Relaxed structures: In0.5Ga0.5As/Al0.25Ga0.75As0.625Sb0.375 on In0.25Al0.75As(001)

Each layer is strained to the substrate's lattice, and an alloy is one quasirandom cell.

Bulk Al0.25Ga0.75As0.625Sb0.375, strained in its (001) plane (4 Al, 10 As, 12 Ga and 6 Sb atoms), relaxed in r2SCAN+rVV10:
32
Lattice="8.1614 0 0 0 8.1614 0 0 0 11.7651" pbc="T T T"
Ga 0 3.977 0.643
Ga 4.081 3.982 0.64
Ga 0.111 0.084 0.765
Al 3.962 0.106 0.761
Sb 6.124 0.025 2.25
Sb 6.123 4.05 2.243
Sb 2.04 4.053 2.241
As 2.042 0.036 2.272
Ga 2.039 6.216 3.734
Ga 2.038 1.951 3.777
Al 6.122 2.037 3.894
Al 6.122 6.121 3.853
As 0.038 2.015 5.204
As 4.043 2.009 5.205
As 0.038 6.153 5.205
As 4.044 6.151 5.206
Ga 0.011 0.019 6.647
Al 4.068 0.016 6.644
Ga 0.106 4.069 6.551
Ga 3.979 4.066 6.552
As 2.04 0.029 8.039
As 6.119 0.048 8.03
As 2.04 4.043 8.034
Sb 6.126 4.058 8.046
Ga 2.039 6.115 9.343
Ga 6.123 6.242 9.45
Ga 2.035 2.031 9.507
Ga 6.125 1.942 9.607
As 0.033 1.993 10.98
As 4.046 2 10.969
Sb 0.037 6.148 10.977
Sb 4.043 6.153 10.974

A superlattice of the two layers (7 Al, 39 As, 29 Ga, 12 In and 9 Sb atoms), relaxed in r2SCAN:
96
Lattice="8.1614 0 0 0 8.1614 0 0 0 35.5374" pbc="T T T"
Ga 0.009 4.116 0.645
Ga 4.071 4.109 0.646
Ga 4.091 8.131 0.69
In 8.143 8.134 0.736
As 2.041 4.096 2.017
As 6.117 4.17 2.05
As 2.158 8.156 2.15
As 5.996 8.068 2.218
Ga 6.076 6.068 3.624
In 2.089 2.088 3.673
In 6.082 2.089 3.654
In 2.078 6.081 3.69
As 8.037 6.113 5.076
As 0 2.035 5.2
As 4.202 6.008 5.206
As 4.092 2.15 5.329
In 8.123 4.114 6.741
In 4.121 8.123 6.749
In 8.113 8.115 6.745
Ga 4.126 4.118 6.754
As 2.146 4.184 8.178
As 6.02 4.081 8.297
As 2.037 8.051 8.3
As 6.117 0.004 8.417
In 2.078 2.077 9.728
Ga 6.082 2.079 9.742
Ga 2.083 6.075 9.719
Ga 6.09 6.085 9.726
As 0.001 6.005 11.046
As 8.054 2.158 11.161
As 4.092 6.109 11.168
As 4.189 2.041 11.283
Ga 4.126 4.114 12.625
Ga 8.112 4.123 12.603
Ga 4.126 8.119 12.61
In 8.128 8.125 12.565
As 2.033 4.086 13.914
As 2.133 8.159 13.992
As 6.125 4.191 14.09
As 6.041 8.045 14.126
In 2.057 2.067 15.548
In 6.106 2.036 15.592
In 2.052 6.096 15.556
Ga 6.105 6.123 15.63
As 4.146 6.121 17.114
As 8.094 6.139 17.085
As 0.02 2.018 17.167
As 4.06 2.04 17.2
Ga 4.098 4.105 18.515
Ga 8.145 4.099 18.468
Al 4.002 8.141 18.538
Ga 0.059 8.138 18.558
As 2.042 8.13 20.023
Sb 2.027 4.11 20.06
Sb 6.136 4.092 20.104
Sb 6.112 8.147 20.09
Ga 2.035 1.934 21.51
Ga 2.034 6.229 21.584
Al 6.122 2.032 21.687
Al 6.124 6.128 21.731
As 0.049 2.007 22.983
As 4.029 2.003 22.983
As 0.043 6.158 23.053
As 4.036 6.153 23.051
Ga 3.974 4.049 24.362
Ga 0.11 4.053 24.36
Ga 0.016 0.035 24.46
Al 4.061 0.029 24.455
As 6.119 0.059 25.835
As 2.039 4.037 25.849
As 2.039 0.038 25.851
Sb 6.126 4.055 25.857
Ga 2.035 6.119 27.15
Ga 2.032 2.029 27.322
Ga 6.124 6.253 27.258
Ga 6.127 1.939 27.42
As 0.036 1.988 28.793
As 4.043 1.984 28.769
Sb 0.04 6.153 28.794
Sb 4.038 6.167 28.78
Ga 0.001 3.971 30.216
Ga 4.079 3.975 30.17
Ga 0.124 0.09 30.359
Al 3.949 0.112 30.354
Sb 6.124 0.04 31.822
Sb 2.062 4.04 31.79
Sb 6.099 4.039 31.779
As 2.043 0.059 31.899
Ga 2.059 6.184 33.293
Ga 2.058 1.997 33.412
Al 6.11 6.109 33.373
Al 6.111 2.054 33.462
As 0.02 6.058 34.687
As 4.083 2.023 34.848
As 0.004 2.113 34.782
As 4.066 6.139 34.758
